Relaxed structures from a DFT study of these cases, among others:
- the reaction Hf(C2H5)3* + F* + C2H6(g) → Hf(C2H5)4* + HF(g) at a top Hf atom (originally bonded to 6 F) on HfF4(100)
- the reaction Hf(C2H5)4* → Hf vacancy + Hf(C2H5)4(g) at a top Hf atom (originally bonded to 6 F) on HfF4(100)
- the reaction Hf* + 4 F* → Hf vacancy + HfF4(g) at a top Hf atom (originally bonded to 6 F) on HfF4(100)
- the reaction Hf* + 4 F* + 4 C2H6(g) → Hf vacancy + Hf(C2H5)4(g) + 4 HF(g) at a top Hf atom (originally bonded to 6 F) on HfF4(100)
- the etch reaction HfF4(s) + 4 C2H6(g) → Hf(C2H5)4(g) + 4 HF(g) of bulk HfF4 (C2/c)
- the reaction Hf(C2H5)3* + F* + Zn(C2H5)2(g) → Hf(C2H5)4* + ZnF(C2H5)(g) at a top Hf atom (originally bonded to 6 F) on HfF4(100)
- the reaction Hf* + 4 F* + 4 Zn(C2H5)2(g) → Hf vacancy + Hf(C2H5)4(g) + 4 ZnF(C2H5)(g) at a top Hf atom (originally bonded to 6 F) on HfF4(100)
- a top Hf atom (originally bonded to 6 F) carrying 3 C2H5 (the surface has 3 F fewer) on HfF4(100)

They can include metastable forms and reference structures, such as a clean host or a free molecule. Learned potentials proposed many of the starting structures, and made any amorphous part.

A slab (C8F124H20Hf32), relaxed in r2SCAN+rVV10 with the first 54 atoms held:
184
Lattice="12.5099 0 0 -3.1301 12.1119 0 0 0 32.5" pbc="T T F"
F 6.862 3.337 6
F -0.847 4.198 6.009
F -0.958 9.393 6
F 3.844 10.254 6.009
F 12.185 1.041 6.611
F 3.534 3.062 6.595
F 4.365 7.097 6.611
F 8.224 9.118 6.595
F 9.27 5.714 6.898
F 1.45 11.769 6.898
F 7.005 0.626 7.086
F -0.815 6.682 7.086
F 9.272 3.13 7.294
F 1.452 9.186 7.294
Hf 7.364 2.529 7.61
Hf 10.753 4.718 7.566
Hf -0.456 8.585 7.61
Hf 2.933 10.774 7.566
F 1.586 2.205 8.095
F 6.276 8.261 8.095
F 4.196 5.037 8.199
F 8.885 11.093 8.199
F 5.468 2.561 8.308
F 10.158 8.617 8.308
F 11.482 2.902 8.389
F 3.661 8.958 8.389
Hf -0.117 1.059 8.47
Hf 3.429 3.119 8.461
Hf 4.573 7.115 8.47
Hf 8.118 9.175 8.461
F 7.421 4.031 8.985
F -0.319 5.206 9.028
F -0.399 10.087 8.985
F 4.371 11.262 9.028
F 1.973 4.347 9.243
F 6.662 10.404 9.243
F 10.512 0.708 9.254
F 3.602 1.217 9.28
F 8.157 1.512 9.276
F 6.129 6.044 9.302
F 2.691 6.764 9.254
F 8.292 7.274 9.28
F 0.337 7.568 9.277
F -1.691 12.1 9.302
F 9.638 5.04 9.384
F 1.818 11.096 9.384
F 0.243 1.979 10.409
F 4.248 3.604 10.396
Hf 7.881 5.522 10.368
Hf 1.084 5.927 10.354
F 4.932 8.034 10.41
F 8.938 9.661 10.396
Hf 0.06 11.578 10.368
Hf 5.774 11.983 10.354
F 7.164 0.329 11.442
F 8.632 3.885 11.437
F 6.271 4.607 11.401
F 2.782 5.401 11.418
F -0.662 6.326 11.393
F 5.294 10.261 11.449
F -1.517 10.645 11.391
F 7.467 11.458 11.402
F 4.689 0.365 11.503
F 2.302 0.942 11.49
F 0.621 4.2 11.492
F 9.321 6.445 11.541
F 6.971 6.995 11.489
F 1.67 7.569 11.505
F 0.866 9.991 11.502
F 9.409 1.499 11.569
F 0.019 0.374 12.295
Hf 0.905 2.267 12.33
Hf 4.384 4.422 12.324
Hf 5.623 8.324 12.339
Hf 9.083 10.48 12.285
F 2.773 3.091 12.39
F 4.692 6.451 12.377
F 7.484 9.152 12.354
F 3.622 8.621 12.737
F 9.853 8.63 12.714
F 5.149 2.534 12.755
F 11.426 2.551 12.774
F -0.249 8.129 12.927
F 10.362 4.745 12.981
Hf 5.972 0.693 13.133
Hf 9.398 2.921 13.142
Hf 10.65 6.782 13.126
Hf 1.628 8.894 13.112
F 2.526 10.784 13.143
F 7.528 2.089 13.231
F 3.987 0.42 13.913
F 1.621 1.181 13.948
F 8.076 4.322 13.949
F 5.671 4.722 13.889
F 5.641 9.678 13.929
F -2.046 10.766 13.866
F 7.915 11.028 13.941
F 4.523 11.831 13.939
F 0.919 3.552 14.037
F 3.131 4.919 13.997
F -0.276 5.778 13.986
F 6.417 7.261 13.989
F 9.754 1.037 14.097
F 1.865 7.064 14.098
F 8.922 6.622 14.206
F 0.34 10.078 14.202
F -1.451 7.709 14.976
Hf -0.668 11.714 15.047
F 6.006 1.242 15.136
F 10.066 3.308 15.058
Hf 1.391 5.224 15.098
F 2.541 9.213 15.098
Hf 6.191 11.352 15.08
Hf 7.026 5.684 15.204
F 0.657 0.054 15.978
F 7.136 9.754 15.961
F 6.681 3.718 16.056
F 5.358 5.918 16.085
F 4.592 10.4 16.145
F 8.306 0.726 16.214
F 2.804 1.307 16.182
F -0.255 4.377 16.155
F 1.085 11.394 16.248
F 0.707 6.758 16.327
F -1.061 10.084 16.29
F 8.712 5.209 16.386
F 2.381 4.382 16.495
F 7.503 12.104 16.512
F 7.368 7.282 16.565
Hf -0.832 8.095 16.946
F 9.661 8.501 16.895
Hf 2.687 10.218 16.858
Hf 6.889 1.964 17.035
Hf 10.374 4.162 17.006
F 11.216 2.264 17.142
F 10.865 6.196 17.176
F 1.022 9.042 17.211
F 4.823 2.296 17.286
F 8.715 2.908 17.336
F 3.114 12.081 17.494
Hf 12.224 0.603 17.776
Hf 7.811 8.864 17.775
F 1.01 2.281 17.919
F 8.82 10.646 18.101
Hf 3.034 1.79 18.168
F 1.665 0.103 18.356
H 2.563 6.429 18.378
F 3.288 9.38 18.406
F 6.187 9.593 18.428
H 5.615 4.517 18.508
H 5.781 6.228 18.816
F -1.017 8.341 18.795
F 6.872 2.038 18.906
F 10.546 4.169 18.868
H 0.935 4.63 18.921
H 0.046 6.135 19.14
F 4.003 0.597 19.248
F 3.145 3.385 19.202
C 5.761 5.244 19.32
F 8.304 7.84 19.273
H 7.965 5.077 19.403
C 2.236 6.308 19.424
F 11.535 0.791 19.507
C 0.904 5.556 19.497
H 2.121 7.33 19.818
C 7.084 5.001 20.052
H 7.111 4.009 20.505
H 0.642 5.275 20.523
H 4.625 8.689 20.467
Hf 3.92 5.432 20.569
H 6.179 7.956 20.834
H 7.238 5.732 20.85
H 4.98 2.52 21.048
C 5.221 8.251 21.271
H 2.594 3.265 21.803
C 4.516 7.053 21.917
C 4.737 2.913 22.042
C 3.506 3.832 22.032
H 5.433 9.054 21.984
H 5.628 3.446 22.391
H 3.603 7.385 22.438
H 4.62 2.043 22.696
H 5.148 6.615 22.705
H 3.357 4.266 23.03

A slab (C8F124H20Hf32), relaxed in r2SCAN+rVV10 with the first 54 atoms held:
184
Lattice="12.5099 0 0 -3.1301 12.1119 0 0 0 32.5" pbc="T T F"
F 6.862 3.337 6
F -0.847 4.198 6.009
F -0.958 9.393 6
F 3.844 10.254 6.009
F 12.185 1.041 6.611
F 3.534 3.062 6.595
F 4.365 7.097 6.611
F 8.224 9.118 6.595
F 9.27 5.714 6.898
F 1.45 11.769 6.898
F 7.005 0.626 7.086
F -0.815 6.682 7.086
F 9.272 3.13 7.294
F 1.452 9.186 7.294
Hf 7.364 2.529 7.61
Hf 10.753 4.718 7.566
Hf -0.456 8.585 7.61
Hf 2.933 10.774 7.566
F 1.586 2.205 8.095
F 6.276 8.261 8.095
F 4.196 5.037 8.199
F 8.885 11.093 8.199
F 5.468 2.561 8.308
F 10.158 8.617 8.308
F 11.482 2.902 8.389
F 3.661 8.958 8.389
Hf -0.117 1.059 8.47
Hf 3.429 3.119 8.461
Hf 4.573 7.115 8.47
Hf 8.118 9.175 8.461
F 7.421 4.031 8.985
F -0.319 5.206 9.028
F -0.399 10.087 8.985
F 4.371 11.262 9.028
F 1.973 4.347 9.243
F 6.662 10.404 9.243
F 10.512 0.708 9.254
F 3.602 1.217 9.28
F 8.157 1.512 9.276
F 6.129 6.044 9.302
F 2.691 6.764 9.254
F 8.292 7.274 9.28
F 0.337 7.568 9.277
F -1.691 12.1 9.302
F 9.638 5.04 9.384
F 1.818 11.096 9.384
F 0.243 1.979 10.409
F 4.248 3.604 10.396
Hf 7.881 5.522 10.368
Hf 1.084 5.927 10.354
F 4.932 8.034 10.41
F 8.938 9.661 10.396
Hf 0.06 11.578 10.368
Hf 5.774 11.983 10.354
F 7.163 0.342 11.409
F 8.697 3.904 11.432
F 6.295 4.594 11.391
F 2.773 5.385 11.429
F -0.696 6.414 11.37
F 0.862 9.931 11.387
F -1.536 10.667 11.442
F 7.453 11.439 11.425
F 4.654 0.398 11.494
F 2.283 0.928 11.514
F 9.452 1.514 11.522
F 0.6 4.205 11.487
F 9.333 6.43 11.538
F 6.966 6.983 11.501
F 5.291 10.264 11.462
F 1.597 7.512 11.575
F -0.022 0.378 12.316
Hf 0.913 2.245 12.327
Hf 4.398 4.428 12.294
F 4.684 6.449 12.345
Hf 5.6 8.336 12.327
Hf 9.066 10.476 12.334
F 2.777 3.081 12.373
F 7.482 9.126 12.37
F 5.18 2.58 12.676
F 3.606 8.627 12.698
F 9.91 8.631 12.739
F 11.44 2.567 12.778
F 2.546 10.834 12.999
Hf 5.95 0.735 13.11
F 7.546 2.103 13.116
Hf 9.416 2.884 13.119
F 10.386 4.752 13.103
Hf 10.674 6.762 13.105
Hf 1.629 8.966 13.136
F -0.232 8.127 13.221
F -0.062 5.728 13.716
F 0.222 10.424 13.721
F 8.109 4.307 13.887
F 5.706 4.755 13.867
F 4.455 11.867 13.92
F 4.034 0.618 13.971
F 9.712 0.982 14.017
F 1.553 1.132 14.013
F 0.966 3.493 14.026
F 3.215 4.84 14.03
F 6.339 7.303 13.984
F 5.571 9.668 13.964
F -2.213 10.81 14.001
F 7.808 10.931 13.997
F 8.804 6.677 14.053
F 2.009 7.012 14.106
F 6.073 1.503 15.04
Hf 1.427 5.238 14.959
F 2.209 9.314 14.99
Hf -0.595 11.704 15.044
F 10.032 3.2 15.082
Hf 7.118 5.719 15.073
F -1.517 7.198 15.109
Hf 6.036 11.34 15.08
F -0.851 9.744 15.894
F 6.877 3.854 16.014
F -0.306 4.441 15.959
F 5.532 5.982 16.13
F 1.041 11.34 16.14
F 8.346 0.847 16.169
F 2.779 1.364 16.205
F 6.931 9.836 16.227
F 4.441 10.587 16.16
F 10.678 0.066 16.347
F 8.884 5.284 16.263
F 0.799 6.586 16.34
F 2.33 4.1 16.393
F 7.573 7.319 16.393
F -2.202 11.816 16.457
Hf -0.721 7.995 16.943
F 9.732 8.58 16.868
Hf 6.909 2.083 16.962
F 11.503 2.305 17.021
Hf 10.435 4.168 16.958
F 4.88 2.802 17.083
F 1.089 8.787 17.211
F 6.06 0.29 17.296
F 8.814 2.941 17.374
F -1.541 6.135 17.429
Hf 2.616 10.313 17.405
F 3.555 8.463 17.566
Hf 12.046 0.534 17.735
Hf 7.909 8.744 17.728
Hf 3.036 2.572 17.862
F 1.199 1.588 18.231
F 8.622 10.618 18.215
H 5.902 11.007 18.188
H 4.621 5.038 18.303
F 6.063 8.564 18.447
F -1.032 8.408 18.748
F 1.286 10.716 18.704
F 6.798 2.316 18.828
F 10.741 3.99 18.806
H 6.202 5.583 18.776
H 8.375 0.356 18.918
H 1.792 6.604 18.895
F 2.424 3.948 19.002
C 5.334 11.385 19.043
F 3.777 1.419 19.134
C 5.166 5.5 19.139
F 8.498 7.778 19.23
C 3.956 10.734 19.177
Hf 4.288 7.506 19.314
F 11.315 0.779 19.439
H 1.663 8.155 19.691
C 2.161 7.175 19.768
H 4.049 9.853 19.838
H 3.328 11.394 19.784
H 5.957 11.248 19.933
H 5.399 3.599 20.225
C 5.117 4.639 20.409
H 4.122 4.631 20.86
H 2.116 5.477 21.144
H 0.618 6.391 21.114
C 1.707 6.485 21.059
H 5.81 5.026 21.159
H 6.003 7.894 21.333
C 4.902 7.988 21.34
H 4.547 7.019 21.743
H 2.027 7.045 21.94
H 4.859 10.077 21.939
C 4.455 9.116 22.261
H 3.366 9.215 22.265
H 4.773 8.962 23.296

A slab (C8F124H20Hf32), relaxed in r2SCAN+rVV10 with the first 54 atoms held:
184
Lattice="12.5099 0 0 -3.1301 12.1119 0 0 0 32.5" pbc="T T F"
F 6.862 3.337 6
F -0.847 4.198 6.009
F -0.958 9.393 6
F 3.844 10.254 6.009
F 12.185 1.041 6.611
F 3.534 3.062 6.595
F 4.365 7.097 6.611
F 8.224 9.118 6.595
F 9.27 5.714 6.898
F 1.45 11.769 6.898
F 7.005 0.626 7.086
F -0.815 6.682 7.086
F 9.272 3.13 7.294
F 1.452 9.186 7.294
Hf 7.364 2.529 7.61
Hf 10.753 4.718 7.566
Hf -0.456 8.585 7.61
Hf 2.933 10.774 7.566
F 1.586 2.205 8.095
F 6.276 8.261 8.095
F 4.196 5.037 8.199
F 8.885 11.093 8.199
F 5.468 2.561 8.308
F 10.158 8.617 8.308
F 11.482 2.902 8.389
F 3.661 8.958 8.389
Hf -0.117 1.059 8.47
Hf 3.429 3.119 8.461
Hf 4.573 7.115 8.47
Hf 8.118 9.175 8.461
F 7.421 4.031 8.985
F -0.319 5.206 9.028
F -0.399 10.087 8.985
F 4.371 11.262 9.028
F 1.973 4.347 9.243
F 6.662 10.404 9.243
F 10.512 0.708 9.254
F 3.602 1.217 9.28
F 8.157 1.512 9.276
F 6.129 6.044 9.302
F 2.691 6.764 9.254
F 8.292 7.274 9.28
F 0.337 7.568 9.277
F -1.691 12.1 9.302
F 9.638 5.04 9.384
F 1.818 11.096 9.384
F 0.243 1.979 10.409
F 4.248 3.604 10.396
Hf 7.881 5.522 10.368
Hf 1.084 5.927 10.354
F 4.932 8.034 10.41
F 8.938 9.661 10.396
Hf 0.06 11.578 10.368
Hf 5.774 11.983 10.354
F 7.147 0.37 11.379
F 8.697 3.886 11.398
F 6.29 4.591 11.406
F 2.762 5.374 11.432
F -0.674 6.396 11.387
F 0.898 9.92 11.382
F -1.507 10.656 11.441
F 7.449 11.432 11.42
F 4.661 0.353 11.503
F 2.291 0.942 11.506
F 9.432 1.507 11.538
F 0.605 4.203 11.493
F 9.331 6.441 11.536
F 6.963 6.973 11.507
F 5.277 10.262 11.459
F 1.631 7.526 11.554
F -0.012 0.374 12.275
Hf 0.906 2.258 12.331
Hf 4.389 4.419 12.308
F 4.671 6.437 12.325
Hf 5.606 8.323 12.34
F 7.489 9.112 12.35
Hf 9.078 10.476 12.311
F 2.779 3.08 12.414
F 5.187 2.556 12.677
F 9.909 8.643 12.738
F 11.443 2.579 12.771
F 3.608 8.612 12.767
Hf 5.983 0.718 13.102
Hf 9.412 2.912 13.119
F 10.398 4.753 13.052
Hf 10.653 6.768 13.119
F -0.24 8.125 13.148
Hf 1.609 8.951 13.096
F 2.571 10.811 13.079
F 7.547 2.127 13.181
F 0.223 10.405 13.719
F 8.102 4.395 13.779
F -0.12 5.731 13.806
F 4.591 11.871 13.777
F 4.029 0.583 13.927
F 5.641 4.726 13.903
F 5.627 9.652 13.95
F 7.849 10.932 13.943
F 9.806 1.036 14.001
F 1.516 1.14 13.995
F 3.154 4.884 14.049
F 6.295 7.228 13.994
F -2.199 10.835 13.998
F 0.952 3.524 14.058
F 8.838 6.686 14.097
F 1.946 7.041 14.113
Hf 1.391 5.262 15.024
F 2.086 9.318 15.041
Hf 6.131 11.382 15.023
Hf -0.592 11.73 15.023
F 6.087 1.274 15.064
F 9.985 3.276 15.098
Hf 7.094 5.657 15.108
F -1.495 7.302 15.087
F 6.98 3.623 15.807
F -0.838 9.784 15.896
F 2.862 1.41 16.035
F 4.43 10.633 16.008
F 8.434 0.854 16.111
F -0.303 4.408 16.094
F 10.823 0.048 16.226
F 6.894 9.871 16.19
F 1.044 11.32 16.201
F 8.79 5.293 16.333
F 5.626 5.686 16.316
F 7.429 7.382 16.308
F 0.775 6.713 16.367
F 2.315 4.153 16.463
F -2.12 11.896 16.518
F 9.712 8.606 16.799
Hf 6.927 1.986 16.988
F 4.919 2.726 16.989
Hf 10.362 4.183 17.034
Hf -0.797 8.049 16.967
F 3.549 8.425 16.984
Hf 2.687 10.115 17.004
F 6.159 0.14 17.327
F 11.199 2.261 17.269
F -1.59 6.18 17.364
F 8.73 2.975 17.462
F 0.978 9.019 17.475
Hf 7.861 8.742 17.707
Hf 12.076 0.528 17.776
Hf 3.077 2.556 17.777
F 1.094 1.948 17.888
F 8.729 10.585 18.12
H 8.272 0.195 18.413
F 6.298 9.23 18.709
F 3.515 1.003 18.75
F 6.636 2.324 18.819
F -1.157 8.403 18.775
H 6.762 11.697 18.778
F 10.631 4.165 18.891
F 3.09 10.285 18.876
F 8.426 7.456 18.956
F 3.036 3.872 19.117
C 5.807 12.028 19.239
H 4.333 7.859 19.282
F 12.124 0.605 19.641
H 9.565 1.979 19.801
C 9.136 1.066 20.229
C 4.323 8.159 20.336
H 2.152 8.329 20.497
Hf 5.002 10.267 20.567
H 8.18 1.358 20.665
H 5.131 7.578 20.813
H 2.753 6.713 20.861
H 9.792 0.766 21.049
C 2.977 7.781 20.964
H 7.631 10.514 21.158
H 7.481 7.998 21.505
H 2.59 10.657 21.677
H 6.221 1.025 21.77
C 6.829 10.065 21.771
H 2.939 8.01 22.032
C 3.564 11.029 22.034
C 7.286 8.707 22.313
C 6.548 0.344 22.56
H 6.695 10.776 22.603
H 7.495 0.731 22.944
H 6.521 8.256 22.95
H 8.201 8.777 22.908
H 3.817 10.352 22.873
H 5.817 0.422 23.37

A slab (C8F124H20Hf32), relaxed in r2SCAN+rVV10 with the first 54 atoms held:
184
Lattice="12.5099 0 0 -3.1301 12.1119 0 0 0 32.5" pbc="T T F"
F 6.862 3.337 6
F -0.847 4.198 6.009
F -0.958 9.393 6
F 3.844 10.254 6.009
F 12.185 1.041 6.611
F 3.534 3.062 6.595
F 4.365 7.097 6.611
F 8.224 9.118 6.595
F 9.27 5.714 6.898
F 1.45 11.769 6.898
F 7.005 0.626 7.086
F -0.815 6.682 7.086
F 9.272 3.13 7.294
F 1.452 9.186 7.294
Hf 7.364 2.529 7.61
Hf 10.753 4.718 7.566
Hf -0.456 8.585 7.61
Hf 2.933 10.774 7.566
F 1.586 2.205 8.095
F 6.276 8.261 8.095
F 4.196 5.037 8.199
F 8.885 11.093 8.199
F 5.468 2.561 8.308
F 10.158 8.617 8.308
F 11.482 2.902 8.389
F 3.661 8.958 8.389
Hf -0.117 1.059 8.47
Hf 3.429 3.119 8.461
Hf 4.573 7.115 8.47
Hf 8.118 9.175 8.461
F 7.421 4.031 8.985
F -0.319 5.206 9.028
F -0.399 10.087 8.985
F 4.371 11.262 9.028
F 1.973 4.347 9.243
F 6.662 10.404 9.243
F 10.512 0.708 9.254
F 3.602 1.217 9.28
F 8.157 1.512 9.276
F 6.129 6.044 9.302
F 2.691 6.764 9.254
F 8.292 7.274 9.28
F 0.337 7.568 9.277
F -1.691 12.1 9.302
F 9.638 5.04 9.384
F 1.818 11.096 9.384
F 0.243 1.979 10.409
F 4.248 3.604 10.396
Hf 7.881 5.522 10.368
Hf 1.084 5.927 10.354
F 4.932 8.034 10.41
F 8.938 9.661 10.396
Hf 0.06 11.578 10.368
Hf 5.774 11.983 10.354
F 7.143 0.368 11.376
F 8.696 3.884 11.397
F 6.291 4.589 11.409
F 2.755 5.372 11.44
F -0.674 6.424 11.373
F 0.895 9.922 11.395
F -1.512 10.658 11.437
F 7.443 11.428 11.423
F 4.657 0.365 11.508
F 2.288 0.94 11.508
F 9.434 1.497 11.547
F 0.59 4.205 11.486
F 9.344 6.442 11.508
F 6.966 6.972 11.508
F 5.279 10.263 11.465
F 1.619 7.525 11.572
F -0.022 0.374 12.266
Hf 0.903 2.261 12.326
Hf 4.392 4.422 12.314
F 4.668 6.439 12.314
Hf 5.606 8.322 12.335
Hf 9.069 10.475 12.311
F 2.775 3.082 12.403
F 7.489 9.11 12.356
F 5.181 2.564 12.703
F 9.921 8.644 12.724
F 11.439 2.562 12.784
F 3.613 8.62 12.75
F 10.408 4.751 13.035
Hf 5.981 0.72 13.1
Hf 9.41 2.911 13.117
Hf 10.661 6.766 13.099
Hf 1.622 8.952 13.121
F 2.576 10.818 13.067
F 7.538 2.125 13.168
F -0.232 8.133 13.215
F 0.248 10.425 13.721
F 8.102 4.375 13.787
F -0.082 5.743 13.754
F 4.59 11.869 13.769
F 4.04 0.607 13.948
F 5.651 4.75 13.911
F 1.507 1.137 13.985
F 0.954 3.522 14.047
F 8.811 6.668 14.005
F 6.278 7.239 13.988
F 5.624 9.637 13.969
F -2.213 10.846 13.974
F 7.822 10.92 13.966
F 9.757 1.045 14.052
F 3.171 4.869 14.059
F 1.992 7.048 14.118
Hf 1.395 5.266 15.014
Hf 6.086 11.356 15.038
Hf -0.608 11.732 15.004
F 6.132 1.25 15.087
F 9.989 3.296 15.077
Hf 7.131 5.694 15.096
F -1.577 7.224 15.09
F 2.168 9.336 15.054
F 6.98 3.652 15.836
F -0.895 9.773 15.809
F 2.8 1.435 16.033
F -0.314 4.465 16.024
F 4.346 10.615 15.967
F 10.828 0.064 16.205
F 7.622 7.443 16.17
F 1.013 11.38 16.208
F 8.452 0.767 16.257
F 8.813 5.285 16.326
F 5.692 5.777 16.334
F 0.721 6.711 16.292
F 6.785 9.933 16.335
F 2.275 4.124 16.479
F -2.087 11.858 16.514
F 9.668 8.668 16.82
Hf -0.858 8.051 16.941
Hf 6.953 2.007 16.985
F 11.385 2.3 17.018
F 4.935 2.697 16.987
Hf 10.403 4.185 17.002
Hf 2.597 10.216 17.07
F 0.922 8.998 17.215
F 6.227 0.144 17.409
F 8.805 2.928 17.425
F 10.911 6.171 17.421
F 3.575 8.571 17.421
Hf 12.069 0.547 17.696
Hf 3.097 2.525 17.786
Hf 7.795 8.698 17.752
F 1.142 1.808 18.1
F 6.033 7.985 18.122
F 8.602 10.645 18.118
H 2.485 6.305 18.427
H 5.209 10.522 18.501
F 3.616 0.977 18.718
F -1.116 8.486 18.746
F 6.73 2.34 18.817
F 10.756 4.022 18.836
H 1.562 7.718 18.92
F 2.224 10.39 18.905
F 8.641 7.556 18.985
F 3.165 3.837 19.123
H 5.613 5.663 19.331
C 2.257 6.959 19.29
F 11.381 0.806 19.414
C 5.117 10.101 19.522
Hf 4.256 7.934 19.682
H 7.177 9.252 19.832
H 0.72 5.561 20.035
H 4.503 10.814 20.083
H 7.079 10.989 20.148
C 6.494 10.068 20.185
C 5.613 6.275 20.254
H 6.646 6.642 20.336
C 1.569 6.156 20.396
H 2.248 5.46 20.892
H 1.18 6.827 21.166
H 6.408 9.787 21.238
H 4.276 4.978 21.396
C 5.285 5.392 21.458
H 2.713 8.99 21.513
H 5.97 4.543 21.555
C 3.657 8.454 21.717
H 3.342 7.461 22.079
H 5.339 5.96 22.39
H 4.677 10.202 22.515
C 4.441 9.175 22.806
H 5.387 8.67 23.025
H 3.891 9.237 23.751

A slab (C8F124H20Hf32), relaxed in r2SCAN+rVV10 with the first 54 atoms held:
184
Lattice="12.5099 0 0 -3.1301 12.1119 0 0 0 32.5" pbc="T T F"
F 6.862 3.337 6
F -0.847 4.198 6.009
F -0.958 9.393 6
F 3.844 10.254 6.009
F 12.185 1.041 6.611
F 3.534 3.062 6.595
F 4.365 7.097 6.611
F 8.224 9.118 6.595
F 9.27 5.714 6.898
F 1.45 11.769 6.898
F 7.005 0.626 7.086
F -0.815 6.682 7.086
F 9.272 3.13 7.294
F 1.452 9.186 7.294
Hf 7.364 2.529 7.61
Hf 10.753 4.718 7.566
Hf -0.456 8.585 7.61
Hf 2.933 10.774 7.566
F 1.586 2.205 8.095
F 6.276 8.261 8.095
F 4.196 5.037 8.199
F 8.885 11.093 8.199
F 5.468 2.561 8.308
F 10.158 8.617 8.308
F 11.482 2.902 8.389
F 3.661 8.958 8.389
Hf -0.117 1.059 8.47
Hf 3.429 3.119 8.461
Hf 4.573 7.115 8.47
Hf 8.118 9.175 8.461
F 7.421 4.031 8.985
F -0.319 5.206 9.028
F -0.399 10.087 8.985
F 4.371 11.262 9.028
F 1.973 4.347 9.243
F 6.662 10.404 9.243
F 10.512 0.708 9.254
F 3.602 1.217 9.28
F 8.157 1.512 9.276
F 6.129 6.044 9.302
F 2.691 6.764 9.254
F 8.292 7.274 9.28
F 0.337 7.568 9.277
F -1.691 12.1 9.302
F 9.638 5.04 9.384
F 1.818 11.096 9.384
F 0.243 1.979 10.409
F 4.248 3.604 10.396
Hf 7.881 5.522 10.368
Hf 1.084 5.927 10.354
F 4.932 8.034 10.41
F 8.938 9.661 10.396
Hf 0.06 11.578 10.368
Hf 5.774 11.983 10.354
F -0.723 6.397 11.3
F 7.195 0.314 11.44
F 8.711 3.916 11.429
F 6.297 4.595 11.447
F 2.793 5.388 11.399
F 5.275 10.238 11.425
F -1.547 10.687 11.422
F 7.432 11.429 11.428
F 4.653 0.442 11.488
F 2.289 0.959 11.478
F 9.491 1.532 11.476
F 0.609 4.21 11.477
F 9.339 6.428 11.51
F 6.973 6.966 11.541
F 0.801 9.948 11.465
F 1.594 7.495 11.629
F -0.037 0.392 12.294
Hf 0.919 2.249 12.33
Hf 4.378 4.437 12.31
F 4.704 6.444 12.337
Hf 5.589 8.351 12.33
Hf 9.056 10.482 12.328
F 2.786 3.102 12.398
F 7.472 9.113 12.376
F 5.172 2.609 12.718
F 3.595 8.567 12.746
F 9.884 8.615 12.727
F 11.445 2.586 12.793
F 2.56 10.817 12.842
Hf 10.714 6.764 13.022
Hf 5.934 0.727 13.128
F 7.558 2.067 13.056
Hf 9.424 2.84 13.096
F -0.254 8.148 13.109
F 10.349 4.769 13.175
Hf 1.639 8.998 13.203
F 0.006 5.741 13.601
F 8.021 4.266 13.815
F 9.659 0.911 13.943
F 1.611 1.122 13.93
F 5.538 9.739 13.886
F -2.169 10.803 13.922
F 4.103 0.471 14.04
F 0.988 3.491 14.037
F 5.608 4.842 14.017
F 3.118 4.987 14.002
F 8.738 6.702 13.974
F 0.264 10.273 14.029
F 7.848 10.947 13.967
F 6.255 7.305 14.079
F 4.296 11.874 14.129
F 1.877 7.195 14.337
F 6.047 1.761 14.98
Hf 1.345 5.255 15.021
Hf 7.241 5.71 14.952
F -1.498 7.141 15.004
F 2.545 9.628 14.967
F 9.871 3.12 15.057
Hf 6.075 11.324 15.129
Hf -0.731 11.718 15.143
F -0.417 4.39 15.834
F 7.024 9.599 15.952
F 2.762 1.419 16.103
F 8.957 5.305 16.061
F -1.268 9.867 16.086
F 8.318 0.939 16.171
F 6.692 4.15 16.181
F 4.646 10.54 16.308
F 0.812 11.325 16.344
F -2.415 12.077 16.277
F 2.287 4.14 16.439
F 7.45 12.004 16.436
F 0.698 6.446 16.507
F 7.082 6.976 16.537
F 0.88 8.786 16.504
F 9.513 8.235 16.694
Hf 6.825 2.131 16.914
Hf -0.888 7.973 16.872
F 6.009 0.237 17.03
F 11.263 2.227 16.969
Hf 10.4 4.077 16.972
F 4.817 2.797 17.145
Hf 2.536 10.254 17.128
F 3.307 8.417 17.304
F 8.621 3.116 17.374
F 10.904 6.07 17.395
H 4.963 6.52 17.618
Hf 7.749 8.636 17.669
Hf 2.918 2.539 17.872
Hf 11.999 0.482 17.95
F 0.947 2.074 17.975
F 8.465 10.446 18.116
H 3.605 5.77 18.435
F 5.964 8.815 18.355
H 4.409 11.463 18.543
C 4.552 6.301 18.612
F 1.301 10.047 18.557
F -1.045 8.408 18.677
F 3.504 1.029 18.815
F 6.743 2.011 18.786
F 10.722 3.958 18.816
H 5.79 4.503 18.931
F 10.562 0.761 19.138
F 8.396 7.53 19.055
C 3.878 10.664 19.074
F -2.361 12.001 19.207
F 2.789 3.808 19.257
C 5.506 5.437 19.433
H 1.351 7.077 19.447
Hf 3.802 8.221 19.443
H 4.773 10.181 19.508
H 6.434 5.965 19.666
H 2.325 11.967 19.886
C 3.084 11.27 20.238
C 1.955 7.426 20.304
H 5.059 5.145 20.385
H 2.32 6.487 20.762
H 0.634 9.071 20.833
H 2.547 10.507 20.809
H 7.146 8.557 20.914
H 3.741 11.805 20.927
H 6.362 10.134 21.032
C 1.062 8.179 21.292
C 5.005 8.438 21.266
C 6.363 9.114 21.433
H 0.228 7.567 21.647
H 5.05 7.405 21.651
H 4.257 8.933 21.915
H 1.626 8.496 22.173
H 6.677 9.191 22.478
